Relaxed point defects in Ca8Ta16O31 (Cm)

Each is one defect in a periodic cell, named by the atoms that it adds and removes. Nearby atoms may have rearranged, and its site needn't be the most stable one. Unless it was free, the lattice is the bulk crystal's, which may come from another functional.

Ca in place of one O atom (Ca17O61Ta32, charge +1, atomic moments summing to 0.7 μB), loosely relaxed in r2SCAN:
110
Lattice="10.0637 0 0.0005 0 11.6274 0 0.0006 0 11.9421" pbc="T T T"
Ca 3.261 4.147 0.041
Ca 0.748 5.886 0.05
Ca 6.082 5.967 0.037
Ca 1.037 0.015 0.059
Ca 5.944 2.391 0.123
O 5.073 4.316 1.548
O 0.02 4.322 1.65
O 2.519 5.781 1.606
O 5.052 7.3 1.643
O 0.042 1.458 1.66
O 7.611 2.85 1.663
O 2.532 2.879 1.716
O 7.597 5.803 1.671
O 0.01 7.295 1.669
O 2.55 8.705 1.735
O 7.596 8.756 1.671
O 0.039 10.136 1.661
O 5.066 10.105 1.687
O 2.559 11.598 1.71
O 7.571 11.603 1.704
Ta 4.223 5.797 2.931
Ta 4.241 11.624 2.946
Ta 1.731 1.432 3.008
Ta 6.749 1.408 3.03
Ta 4.214 2.868 3.007
Ta 9.256 2.884 3.037
Ta 1.705 4.341 3.007
Ta 6.746 4.332 2.97
Ta 9.242 5.795 2.972
Ta 1.712 7.248 3
Ta 6.749 7.255 2.99
Ta 9.25 8.712 3.048
Ta 1.726 10.157 3.023
Ta 6.749 10.162 3.043
Ta 9.264 11.609 2.97
Ta 4.216 8.702 3.055
O 0.028 1.416 4.344
O 2.547 2.897 4.31
O 7.576 2.913 4.303
O 0.012 4.373 4.346
O 5.064 4.367 4.302
O 2.576 5.793 4.254
O 7.581 5.792 4.27
O 0.02 7.216 4.348
O 5.062 7.211 4.33
O 2.543 8.684 4.326
O 7.581 8.686 4.322
O 2.589 11.619 4.293
O 7.617 11.598 4.308
O 5.056 1.42 4.365
O 0.028 10.181 4.354
O 5.057 10.185 4.367
Ca 0.96 2.885 5.942
Ca 6.001 2.916 5.932
Ca 0.954 8.707 5.947
Ca 4.05 5.808 6.016
Ca 5.999 8.682 5.962
Ca 4.062 11.623 6.045
Ca 9.085 11.619 6.044
Ca 9.028 5.788 6.071
O 4.989 1.481 7.621
O 10.025 1.46 7.628
O 10.014 4.308 7.621
O 5.007 4.354 7.602
O 2.459 5.811 7.644
O 4.97 7.291 7.632
O 9.997 7.3 7.62
O 4.985 10.134 7.637
O 10.018 10.152 7.626
O 2.465 2.884 7.672
O 7.506 2.9 7.694
O 2.453 8.709 7.691
O 7.474 8.743 7.713
O 7.49 11.626 7.665
Ta 5.813 0.003 8.946
Ta 3.307 4.35 8.934
Ta 0.778 5.797 8.915
Ta 5.855 5.83 8.907
Ta 0.823 11.62 8.913
Ta 3.308 1.446 8.975
Ta 8.335 1.443 8.979
Ta 0.811 2.886 8.992
Ta 5.836 2.918 8.978
Ta 8.339 4.345 8.996
Ta 3.286 7.253 8.978
Ta 8.299 7.267 8.962
Ta 0.791 8.723 8.992
Ta 5.815 8.714 9.019
Ta 3.289 10.174 8.962
Ta 8.33 10.186 8.982
O 2.458 11.613 10.246
O 7.49 0.028 10.277
O 4.996 1.439 10.258
O 10.056 1.408 10.308
O 2.478 2.91 10.27
O 10.059 4.388 10.327
O 2.436 5.755 10.298
O 7.498 5.815 10.259
O 4.978 7.236 10.331
O 10.021 7.225 10.304
O 2.432 8.709 10.285
O 4.963 10.176 10.328
O 10.047 10.204 10.316
O 7.472 2.883 10.362
O 4.998 4.348 10.352
O 7.493 8.759 10.382
Ca 9.246 2.878 11.89
Ca 3.931 8.717 11.913
Ca 9.267 8.698 11.9
Ca 6.613 10.449 11.926

Ca in place of one O atom (Ca17O61Ta32, charge -1, atomic moments summing to 0.6 μB), loosely relaxed in r2SCAN:
110
Lattice="10.0637 0 0.0005 0 11.6274 0 0.0006 0 11.9421" pbc="T T T"
Ca 6.211 0.006 0.034
Ca 0.327 11.619 0.034
O 5.044 1.46 1.584
O 0.026 4.341 1.641
O 5.072 4.345 1.614
O 2.548 5.81 1.642
O 0.026 7.278 1.638
O 5.071 7.277 1.612
O 5.044 10.163 1.58
O 2.464 11.624 1.617
O 10.042 1.506 1.676
O 2.569 2.901 1.668
O 7.603 2.899 1.698
O 7.588 5.81 1.653
O 2.568 8.719 1.668
O 7.603 8.72 1.696
O 10.042 10.112 1.676
O 7.635 11.625 1.684
Ta 4.222 5.81 2.92
Ta 9.253 5.809 2.948
Ta 4.21 11.622 2.917
Ta 1.705 1.454 2.965
Ta 6.747 1.451 2.977
Ta 4.216 2.899 2.99
Ta 9.243 2.913 3.034
Ta 1.722 4.357 2.967
Ta 6.75 4.358 2.969
Ta 1.721 7.262 2.968
Ta 6.75 7.261 2.969
Ta 4.216 8.721 2.988
Ta 9.243 8.705 3.033
Ta 1.704 10.163 2.966
Ta 6.748 10.168 2.975
Ta 9.247 11.623 2.994
O 2.579 5.81 4.239
O 2.565 11.623 4.24
O 0.028 1.434 4.337
O 5.049 1.425 4.296
O 2.548 2.898 4.271
O 7.564 2.908 4.29
O 0.028 4.389 4.323
O 5.053 4.377 4.295
O 7.589 5.808 4.257
O 0.026 7.226 4.325
O 5.052 7.244 4.293
O 2.547 8.721 4.272
O 7.563 8.713 4.288
O 0.027 10.186 4.337
O 5.048 10.195 4.293
O 7.584 11.623 4.282
Ca 0.963 2.901 5.937
Ca 6.001 2.913 5.932
Ca 0.951 8.716 5.932
Ca 5.998 8.706 5.931
Ca 4.054 0.005 6.018
Ca 4.063 5.819 6.001
Ca 9.115 0 6.067
Ca 9.012 5.789 6.076
O 5.013 4.345 7.549
O 5.03 10.165 7.55
O 7.507 0.008 7.63
O 5.045 1.489 7.554
O 10.039 1.489 7.615
O 2.447 2.964 7.628
O 10.025 4.306 7.585
O 2.46 5.814 7.587
O 4.978 7.325 7.557
O 10.008 7.306 7.571
O 2.427 8.674 7.631
O 7.479 8.778 7.646
O 10.029 10.137 7.607
O 7.507 2.881 7.653
Ta 5.886 5.846 8.809
Ta 5.81 0.01 8.899
Ta 3.315 1.502 8.885
Ta 8.344 1.452 8.95
Ta 3.32 4.387 8.909
Ta 0.777 5.808 8.877
Ta 3.3 7.254 8.91
Ta 8.3 7.284 8.891
Ta 3.296 10.137 8.889
Ta 8.333 10.179 8.943
Ta 0.823 2.904 8.985
Ta 5.86 2.925 8.973
Ta 8.342 4.339 8.952
Ta 0.798 8.715 8.981
Ta 5.829 8.739 8.971
Ta 0.854 11.626 8.961
O 2.505 2.966 10.248
O 2.463 5.814 10.204
O 7.496 5.83 10.199
O 2.483 8.665 10.249
O 7.515 11.626 10.232
O 9.99 1.482 10.315
O 7.478 2.882 10.293
O 0.005 4.41 10.3
O 5.036 4.419 10.258
O 5.023 7.212 10.254
O 10.038 7.204 10.283
O 7.485 8.723 10.268
O 9.978 10.132 10.312
O 4.977 1.42 10.356
O 4.967 10.224 10.358
Ca 3.367 0.008 11.48
Ca 4.091 3.082 11.84
Ca 4.08 8.544 11.839
Ca 9.08 3.026 11.859
Ca 0.984 5.81 11.939
Ca 6.047 5.813 11.92
Ca 9.072 8.586 11.853

Ta in place of one Ca atom (Ca15O62Ta33, charge +1, atomic moments summing to 1.4 μB), loosely relaxed in r2SCAN:
110
Lattice="10.0637 0 0.0005 0 11.6274 0 0.0006 0 11.9421" pbc="T T T"
Ca 6 -0.001 0.047
Ca 0.963 5.813 0.044
Ca 6.003 5.813 0.047
Ca 1.01 0 0.05
O 0.043 4.326 1.642
O 5.079 4.323 1.647
O 0.043 7.301 1.642
O 5.08 7.304 1.647
O 2.574 0 1.709
O 7.585 0 1.685
O 0.057 1.471 1.66
O 5.076 1.47 1.671
O 2.594 2.887 1.716
O 7.617 2.896 1.72
O 2.565 5.813 1.659
O 7.595 5.813 1.672
O 2.594 8.74 1.716
O 7.617 8.731 1.72
O 0.057 10.156 1.66
O 5.076 10.157 1.672
Ta 4.24 5.813 2.937
Ta 9.272 5.813 2.947
Ta 4.24 -0.001 2.979
Ta 9.277 -0.001 2.954
Ta 6.776 1.45 3.012
Ta 1.751 1.452 3.023
Ta 4.233 2.907 3.043
Ta 9.275 2.905 3.034
Ta 1.739 4.359 2.98
Ta 6.773 4.36 2.991
Ta 1.739 7.267 2.98
Ta 6.773 7.266 2.991
Ta 4.233 8.718 3.043
Ta 9.275 8.722 3.034
Ta 1.751 10.174 3.023
Ta 6.777 10.177 3.011
O 7.627 0 4.276
O 0.045 1.425 4.34
O 2.566 2.927 4.308
O 7.605 2.907 4.312
O 0.051 4.387 4.33
O 5.072 4.396 4.328
O 2.585 5.813 4.251
O 7.621 5.813 4.278
O 0.052 7.24 4.33
O 5.072 7.23 4.328
O 2.566 8.7 4.308
O 7.606 8.719 4.312
O 0.045 10.202 4.34
O 2.671 0 4.376
O 5.035 1.396 4.432
O 5.035 10.23 4.433
Ca 0.995 2.876 5.929
Ca 6.025 2.957 5.914
Ca 6.025 8.668 5.914
Ca 0.996 8.751 5.929
Ca 9.094 -0.001 6.015
Ca 4.041 5.813 6.009
Ca 9.121 5.813 6.018
Ta 4.27 11.626 6.066
O 4.957 1.44 7.492
O 4.958 10.187 7.492
O 7.514 0 7.635
O 10.024 1.467 7.616
O 4.99 4.341 7.607
O 10.012 4.319 7.614
O 2.464 5.813 7.64
O 4.991 7.284 7.608
O 10.012 7.309 7.614
O 10.024 10.16 7.615
O 2.45 2.927 7.674
O 7.49 2.908 7.674
O 2.453 8.7 7.674
O 7.49 8.719 7.674
Ta 0.796 0 8.898
Ta 5.83 -0.001 8.888
Ta 3.295 1.441 8.895
Ta 0.784 5.814 8.907
Ta 5.841 5.812 8.9
Ta 3.297 10.188 8.894
Ta 8.329 1.451 8.955
Ta 0.801 2.902 8.991
Ta 5.83 2.915 8.97
Ta 3.29 4.362 8.954
Ta 8.324 4.365 8.951
Ta 3.291 7.265 8.954
Ta 8.324 7.261 8.951
Ta 0.803 8.725 8.991
Ta 5.831 8.712 8.971
Ta 8.329 10.176 8.955
O 2.467 0 10.205
O 7.471 -0.001 10.224
O 2.442 5.813 10.228
O 7.477 5.813 10.242
O 4.984 1.412 10.261
O 10.036 1.42 10.297
O 2.475 2.891 10.257
O 7.484 2.899 10.267
O 4.999 4.374 10.284
O 10.019 4.389 10.294
O 10.019 7.237 10.293
O 4.998 7.251 10.284
O 2.476 8.737 10.256
O 7.486 8.726 10.268
O 4.985 10.212 10.261
O 10.036 10.205 10.297
Ca 4.064 2.887 11.889
Ca 9.092 2.9 11.896
Ca 4.064 8.738 11.889
Ca 9.093 8.726 11.896

Ta in place of one Ca atom (Ca15O62Ta33, charge +3), loosely relaxed in r2SCAN:
110
Lattice="10.0637 0 0.0005 0 11.6274 0 0.0006 0 11.9421" pbc="T T T"
Ca 6.001 -0.001 0.044
Ca 0.967 5.813 0.04
Ca 5.997 5.812 0.044
Ca 1.044 0 0.071
O 0.06 4.317 1.645
O 0.06 7.308 1.645
O 7.586 0 1.697
O 0.084 1.463 1.688
O 5.079 1.461 1.706
O 2.611 2.863 1.746
O 7.627 2.887 1.729
O 5.084 4.312 1.654
O 2.576 5.813 1.662
O 7.603 5.813 1.664
O 5.085 7.313 1.654
O 7.627 8.739 1.729
O 2.612 8.762 1.746
O 0.084 10.163 1.688
O 5.08 10.164 1.706
O 2.588 0 1.778
Ta 4.249 5.813 2.93
Ta 9.283 5.814 2.936
Ta 4.266 -0.001 3.027
Ta 9.285 0 2.967
Ta 6.792 1.456 3.024
Ta 9.287 2.907 3.034
Ta 1.752 4.357 2.981
Ta 6.786 4.362 2.983
Ta 1.752 7.27 2.981
Ta 6.786 7.264 2.983
Ta 9.287 8.719 3.034
Ta 6.794 10.172 3.024
Ta 1.755 1.455 3.068
Ta 4.247 2.917 3.066
Ta 4.246 8.709 3.067
Ta 1.755 10.172 3.068
O 2.593 5.813 4.238
O 7.635 -0.001 4.281
O 2.574 2.934 4.33
O 7.625 2.913 4.305
O 0.058 4.394 4.318
O 5.083 4.407 4.318
O 7.63 5.813 4.264
O 0.058 7.232 4.318
O 5.083 7.218 4.319
O 2.574 8.692 4.33
O 7.624 8.712 4.304
O 0.05 1.43 4.351
O 0.05 10.196 4.35
O 2.744 0 4.537
O 5.074 1.376 4.499
O 5.073 10.249 4.501
Ca 0.956 2.916 5.931
Ca 6.063 3.03 5.907
Ca 6.064 8.594 5.908
Ca 0.956 8.71 5.931
Ca 9.101 0 6.02
Ca 4.022 5.813 6.005
Ca 9.112 5.812 6.013
Ta 4.291 11.626 5.983
O 4.92 1.405 7.368
O 4.921 10.224 7.369
O 7.514 0.001 7.625
O 10.015 1.463 7.627
O 4.981 4.341 7.603
O 9.994 4.319 7.619
O 2.449 5.814 7.636
O 4.98 7.285 7.604
O 9.993 7.309 7.619
O 10.016 10.164 7.626
O 2.43 2.918 7.658
O 7.482 2.913 7.679
O 2.43 8.708 7.657
O 7.484 8.715 7.679
Ta 5.815 -0.001 8.844
Ta 0.772 -0.001 8.91
Ta 3.276 1.431 8.858
Ta 3.272 4.358 8.939
Ta 0.771 5.814 8.903
Ta 5.826 5.812 8.895
Ta 3.273 7.269 8.939
Ta 3.278 10.194 8.86
Ta 8.316 1.452 8.952
Ta 0.789 2.903 8.991
Ta 5.82 2.917 8.955
Ta 8.311 4.366 8.955
Ta 8.31 7.259 8.954
Ta 0.791 8.724 8.991
Ta 5.821 8.709 8.956
Ta 8.316 10.175 8.951
O 2.47 -0.001 10.196
O 7.439 0.001 10.196
O 4.963 1.406 10.217
O 2.478 2.883 10.235
O 2.435 5.814 10.208
O 7.458 5.814 10.237
O 2.478 8.744 10.236
O 4.965 10.219 10.218
O 10.024 1.419 10.297
O 7.463 2.893 10.259
O 4.98 4.364 10.266
O 10.009 4.389 10.289
O 10.009 7.238 10.288
O 4.981 7.263 10.266
O 7.465 8.734 10.259
O 10.025 10.208 10.297
Ca 4.055 2.878 11.888
Ca 9.086 2.899 11.895
Ca 4.056 8.748 11.889
Ca 9.088 8.728 11.894

Ta in place of one Ca atom (Ca15O62Ta33, charge -3, atomic moments summing to 1.3 μB), loosely relaxed in r2SCAN:
110
Lattice="10.0637 0 0.0005 0 11.6274 0 0.0006 0 11.9421" pbc="T T T"
Ca 0.964 5.812 0.041
Ca 6.014 5.812 0.05
Ca 6.003 11.626 0.009
O 0.062 1.478 1.614
O 5.075 1.47 1.627
O 0.051 4.336 1.64
O 5.086 4.336 1.632
O 0.051 7.288 1.64
O 5.086 7.287 1.632
O 0.062 10.146 1.614
O 5.075 10.153 1.628
O 7.608 11.625 1.633
O 2.596 2.91 1.691
O 7.634 2.918 1.689
O 2.567 5.812 1.664
O 7.606 5.812 1.676
O 2.596 8.713 1.691
O 7.633 8.705 1.689
O 2.579 11.625 1.66
Ta 4.247 5.811 2.946
Ta 9.283 11.625 2.914
Ta 1.752 1.449 2.973
Ta 6.78 1.452 2.958
Ta 4.252 2.902 3.007
Ta 9.28 2.903 3.016
Ta 1.747 4.357 2.983
Ta 6.779 4.356 2.991
Ta 9.28 5.811 2.956
Ta 1.747 7.265 2.983
Ta 6.779 7.266 2.991
Ta 4.252 8.72 3.007
Ta 9.279 8.719 3.016
Ta 1.752 10.174 2.973
Ta 6.78 10.171 2.958
Ta 4.255 11.625 2.982
O 7.642 11.625 4.234
O 0.046 1.423 4.294
O 5.112 1.452 4.26
O 2.577 2.912 4.281
O 7.596 2.894 4.295
O 0.058 4.376 4.333
O 5.084 4.374 4.33
O 2.598 5.812 4.267
O 7.631 5.811 4.285
O 0.058 7.247 4.333
O 5.084 7.248 4.33
O 2.576 8.711 4.282
O 7.596 8.729 4.295
O 0.046 10.2 4.293
O 5.112 10.171 4.26
O 2.589 11.625 4.296
Ca 5.95 2.777 5.939
Ca 5.949 8.847 5.94
Ca 1.031 2.8 5.959
Ca 4.084 5.812 6.04
Ca 9.132 5.811 6.037
Ca 1.029 8.822 5.958
Ca 9.166 11.625 6.022
Ta 2.9 11.622 6.607
O 5.028 1.525 7.628
O 9.922 1.565 7.588
O 10.016 4.339 7.606
O 5.004 4.352 7.625
O 5.004 7.273 7.626
O 10.015 7.287 7.606
O 5.024 10.101 7.628
O 9.922 10.06 7.589
O 7.501 11.626 7.615
O 7.48 2.928 7.677
O 2.465 3.027 7.689
O 2.481 5.813 7.651
O 2.466 8.602 7.69
O 7.479 8.699 7.677
Ta 0.887 0 8.678
Ta 5.816 -0.001 8.881
Ta 3.294 1.484 8.919
Ta 0.786 5.813 8.92
Ta 5.855 5.813 8.925
Ta 3.294 10.142 8.923
Ta 8.329 1.452 8.952
Ta 0.798 2.919 8.993
Ta 5.842 2.916 9.005
Ta 3.303 4.382 8.99
Ta 8.327 4.371 8.959
Ta 3.303 7.245 8.991
Ta 8.327 7.255 8.958
Ta 0.797 8.708 8.994
Ta 5.841 8.711 9.005
Ta 8.328 10.173 8.952
O 2.436 0 10.139
O 7.48 -0.001 10.22
O 5.036 1.405 10.306
O 10.028 1.449 10.282
O 7.507 2.913 10.295
O 2.422 2.958 10.308
O 5.018 4.396 10.335
O 10.013 4.406 10.322
O 2.441 5.813 10.272
O 7.495 5.812 10.272
O 5.018 7.229 10.335
O 10.013 7.219 10.322
O 2.42 8.668 10.31
O 7.507 8.711 10.295
O 5.037 10.221 10.309
O 10.028 10.175 10.281
Ca 4.063 2.879 11.85
Ca 9.123 2.9 11.866
Ca 4.063 8.744 11.851
Ca 9.123 8.724 11.866
Ca 0.976 11.626 11.876

Ta in place of one Ca atom (Ca15O62Ta33, charge +2, atomic moments summing to 0.7 μB), loosely relaxed in r2SCAN:
110
Lattice="10.0637 0 0.0005 0 11.6274 0 0.0006 0 11.9421" pbc="T T T"
Ca 0.967 5.813 0.04
Ca 6 5.815 0.043
Ca 6 11.625 0.045
Ca 1.028 0.002 0.066
O 0.05 4.326 1.64
O 5.082 4.322 1.647
O 0.054 7.31 1.643
O 7.584 0.002 1.694
O 0.07 1.47 1.673
O 5.079 1.465 1.685
O 2.601 2.879 1.725
O 7.622 2.894 1.723
O 2.571 5.821 1.658
O 7.599 5.817 1.665
O 5.082 7.315 1.652
O 7.622 8.741 1.726
O 2.607 8.76 1.74
O 0.073 10.164 1.677
O 5.08 10.162 1.697
O 2.581 -0.001 1.75
Ta 4.245 5.814 2.932
Ta 9.277 5.817 2.94
Ta 4.255 0.007 3.007
Ta 9.282 0.005 2.963
Ta 1.755 1.462 3.044
Ta 6.784 1.457 3.018
Ta 4.24 2.912 3.05
Ta 9.281 2.909 3.033
Ta 1.746 4.362 2.978
Ta 6.779 4.364 2.986
Ta 1.747 7.273 2.982
Ta 6.781 7.267 2.986
Ta 9.283 8.724 3.034
Ta 6.788 10.177 3.024
Ta 4.242 8.716 3.065
Ta 1.753 10.177 3.056
O 2.589 5.816 4.244
O 7.633 0.004 4.28
O 0.047 1.432 4.347
O 2.57 2.937 4.318
O 7.613 2.914 4.308
O 0.054 4.395 4.323
O 5.078 4.402 4.321
O 7.625 5.818 4.271
O 0.055 7.238 4.323
O 5.078 7.222 4.325
O 2.571 8.698 4.328
O 7.622 8.717 4.308
O 0.047 10.202 4.35
O 2.715 0.026 4.466
O 5.042 1.398 4.451
O 5.059 10.253 4.51
Ca 0.97 2.905 5.928
Ca 6.033 2.972 5.906
Ca 6.067 8.594 5.913
Ca 0.968 8.726 5.933
Ca 9.096 0.003 6.02
Ca 4.03 5.804 6.004
Ca 9.115 5.811 6.016
Ta 4.277 11.566 6.028
O 4.92 1.411 7.429
O 4.964 10.192 7.4
O 7.512 -0.001 7.631
O 10.019 1.464 7.624
O 4.985 4.338 7.6
O 10.002 4.318 7.615
O 2.455 5.812 7.634
O 4.986 7.28 7.602
O 10.003 7.309 7.618
O 10.02 10.163 7.624
O 2.439 2.916 7.662
O 7.484 2.907 7.672
O 2.44 8.71 7.662
O 7.491 8.715 7.677
Ta 0.783 -0.001 8.908
Ta 5.819 0.001 8.863
Ta 3.282 1.429 8.877
Ta 3.282 4.358 8.942
Ta 0.779 5.812 8.903
Ta 5.832 5.81 8.895
Ta 3.284 7.266 8.942
Ta 3.285 10.193 8.88
Ta 8.32 1.451 8.953
Ta 0.795 2.901 8.989
Ta 5.823 2.911 8.957
Ta 8.316 4.361 8.951
Ta 8.317 7.259 8.953
Ta 0.799 8.725 8.992
Ta 5.826 8.708 8.96
Ta 8.322 10.175 8.955
O 4.974 1.406 10.236
O 2.478 2.886 10.243
O 2.44 5.812 10.215
O 7.466 5.81 10.237
O 2.481 8.737 10.246
O 4.971 10.212 10.236
O 2.469 11.623 10.206
O 7.451 11.624 10.211
O 10.029 1.419 10.297
O 7.47 2.894 10.262
O 4.989 4.365 10.27
O 10.014 4.388 10.289
O 10.015 7.237 10.29
O 4.989 7.256 10.272
O 7.472 8.729 10.265
O 10.03 10.206 10.3
Ca 4.062 2.883 11.886
Ca 9.087 2.901 11.894
Ca 4.061 8.744 11.893
Ca 9.089 8.728 11.896

Ta in place of one Ca atom (Ca15O62Ta33, charge -2, atomic moments summing to 0.7 μB), loosely relaxed in r2SCAN:
110
Lattice="10.0637 0 0.0005 0 11.6274 0 0.0006 0 11.9421" pbc="T T T"
Ca 5.998 0.002 0.019
Ca 0.956 5.814 0.044
Ca 6.01 5.809 0.045
O 7.608 0.003 1.641
O 0.073 1.477 1.627
O 5.07 1.471 1.643
O 0.054 4.334 1.637
O 5.084 4.334 1.629
O 0.053 7.299 1.636
O 5.088 7.296 1.628
O 0.071 10.155 1.627
O 5.072 10.164 1.645
O 2.582 0.005 1.7
O 2.597 2.901 1.706
O 7.637 2.917 1.689
O 2.569 5.815 1.659
O 7.608 5.816 1.666
O 2.6 8.733 1.702
O 7.636 8.717 1.693
Ta 9.286 0.002 2.925
Ta 4.25 5.816 2.939
Ta 9.282 5.818 2.949
Ta 4.258 0.005 3.012
Ta 1.755 1.455 3.007
Ta 6.781 1.457 2.964
Ta 4.253 2.907 3.018
Ta 9.282 2.908 3.018
Ta 1.749 4.361 2.983
Ta 6.782 4.362 2.984
Ta 1.749 7.271 2.979
Ta 6.783 7.27 2.984
Ta 4.254 8.725 3.015
Ta 9.284 8.724 3.021
Ta 1.756 10.179 3.003
Ta 6.781 10.177 2.967
O 7.642 0.004 4.241
O 0.044 1.43 4.314
O 5.119 1.46 4.281
O 2.577 2.925 4.304
O 7.601 2.904 4.292
O 0.057 4.387 4.332
O 5.088 4.385 4.327
O 2.598 5.817 4.259
O 7.634 5.817 4.277
O 5.087 7.246 4.326
O 0.064 7.253 4.329
O 2.583 8.7 4.282
O 7.6 8.729 4.295
O 0.048 10.203 4.308
O 5.116 10.177 4.287
O 2.606 0.009 4.394
Ca 0.996 2.841 5.942
Ca 5.964 2.812 5.924
Ca 5.952 8.808 5.915
Ca 4.066 5.813 6.03
Ca 9.137 5.839 6.024
Ca 1.088 8.878 5.969
Ca 9.147 11.615 6.015
Ta 3.301 11.485 6.603
O 4.914 10.201 7.534
O 5.018 1.488 7.59
O 9.954 1.531 7.573
O 4.993 4.346 7.615
O 10.006 4.333 7.598
O 4.98 7.28 7.623
O 10.006 7.29 7.616
O 9.937 10.074 7.593
O 7.495 11.624 7.61
O 7.478 2.917 7.669
O 2.454 2.998 7.664
O 2.468 5.808 7.653
O 2.449 8.588 7.732
O 7.456 8.71 7.666
Ta 0.852 11.615 8.738
Ta 5.814 0.007 8.887
Ta 8.33 1.447 8.938
Ta 3.3 1.464 8.888
Ta 8.32 4.363 8.948
Ta 0.774 5.804 8.917
Ta 5.839 5.81 8.914
Ta 8.31 7.258 8.95
Ta 3.279 10.135 8.941
Ta 8.314 10.171 8.941
Ta 0.794 2.904 8.976
Ta 5.835 2.911 8.991
Ta 3.292 4.366 8.973
Ta 3.287 7.229 9.001
Ta 0.778 8.7 9.001
Ta 5.814 8.717 8.986
O 2.443 0.003 10.15
O 7.48 11.626 10.214
O 5.017 1.406 10.298
O 10.04 1.422 10.258
O 2.423 2.93 10.281
O 7.504 2.901 10.279
O 5.007 4.383 10.315
O 10.006 4.388 10.305
O 2.428 5.788 10.265
O 7.48 5.809 10.253
O 5.011 7.234 10.323
O 9.991 7.216 10.313
O 2.401 8.655 10.321
O 7.482 8.719 10.278
O 5.024 10.221 10.306
O 10.028 10.195 10.265
Ca 4.052 2.879 11.857
Ca 9.12 2.885 11.866
Ca 4.064 8.741 11.865
Ca 9.107 8.735 11.869
Ca 1.001 11.626 11.914

Ta in place of one Ca atom (Ca15O62Ta33, charge -4, atomic moments summing to 1.9 μB), loosely relaxed in r2SCAN:
110
Lattice="10.0637 0 0.0005 0 11.6274 0 0.0006 0 11.9421" pbc="T T T"
Ca 0.966 5.813 0.04
Ca 6.012 5.812 0.049
Ca 6.003 11.626 0.004
O 0.056 1.481 1.604
O 5.08 1.475 1.62
O 0.048 4.341 1.64
O 5.087 4.339 1.635
O 0.048 7.284 1.64
O 5.087 7.284 1.635
O 0.056 10.143 1.605
O 5.08 10.149 1.62
O 2.578 11.625 1.638
O 7.607 11.625 1.63
O 2.596 2.918 1.681
O 7.629 2.923 1.69
O 2.568 5.812 1.665
O 7.602 5.812 1.681
O 2.596 8.706 1.681
O 7.629 8.701 1.69
Ta 4.246 5.811 2.95
Ta 9.282 11.625 2.906
Ta 1.749 1.45 2.953
Ta 6.78 1.452 2.956
Ta 4.25 2.902 3.001
Ta 9.277 2.904 3.013
Ta 1.745 4.357 2.981
Ta 6.777 4.356 2.997
Ta 9.278 5.812 2.96
Ta 1.745 7.266 2.982
Ta 6.777 7.266 2.996
Ta 4.25 8.721 3.001
Ta 9.277 8.719 3.013
Ta 1.749 10.173 2.953
Ta 6.78 10.171 2.956
Ta 4.257 11.625 2.962
O 7.645 11.625 4.231
O 0.046 1.425 4.273
O 5.108 1.448 4.252
O 2.572 2.908 4.268
O 7.593 2.891 4.296
O 0.059 4.373 4.332
O 5.08 4.37 4.334
O 2.597 5.812 4.269
O 7.632 5.812 4.292
O 0.059 7.25 4.332
O 5.08 7.253 4.334
O 2.572 8.715 4.269
O 7.593 8.732 4.296
O 0.047 10.198 4.273
O 5.108 10.175 4.252
O 2.594 11.626 4.253
Ca 1.048 2.762 5.971
Ca 5.94 2.757 5.954
Ca 9.148 5.812 6.044
Ca 1.047 8.863 5.971
Ca 5.94 8.867 5.954
Ca 9.205 11.626 6.028
Ca 4.083 5.812 6.051
Ta 2.73 11.626 6.529
O 5.034 1.528 7.648
O 9.907 1.581 7.6
O 10.02 4.341 7.609
O 5.008 4.351 7.625
O 5.008 7.273 7.626
O 10.02 7.286 7.61
O 9.907 10.045 7.6
O 5.034 10.098 7.647
O 7.51 11.626 7.623
O 7.482 2.929 7.682
O 2.47 3.04 7.689
O 2.484 5.813 7.654
O 2.471 8.586 7.689
O 7.481 8.697 7.681
Ta 0.906 -0.001 8.652
Ta 5.818 -0.001 8.896
Ta 3.297 1.466 8.906
Ta 0.791 5.813 8.926
Ta 5.859 5.813 8.929
Ta 3.298 10.159 8.906
Ta 8.331 1.453 8.964
Ta 0.805 2.918 9.002
Ta 5.847 2.917 9.015
Ta 3.307 4.379 8.994
Ta 8.333 4.371 8.964
Ta 3.308 7.247 8.994
Ta 8.333 7.254 8.963
Ta 0.805 8.708 9.002
Ta 5.846 8.709 9.014
Ta 8.33 10.172 8.965
O 2.432 -0.001 10.129
O 7.487 11.626 10.238
O 5.045 1.414 10.327
O 10.019 1.471 10.309
O 7.509 2.923 10.306
O 2.434 2.953 10.309
O 5.021 4.4 10.345
O 10.018 4.413 10.334
O 2.447 5.813 10.28
O 7.498 5.812 10.28
O 5.021 7.225 10.344
O 10.018 7.212 10.334
O 2.434 8.673 10.309
O 7.508 8.701 10.306
O 5.045 10.211 10.328
O 10.019 10.153 10.309
Ca 4.066 2.874 11.839
Ca 4.067 8.749 11.839
Ca 0.961 11.625 11.847
Ca 9.122 2.911 11.864
Ca 9.121 8.713 11.865
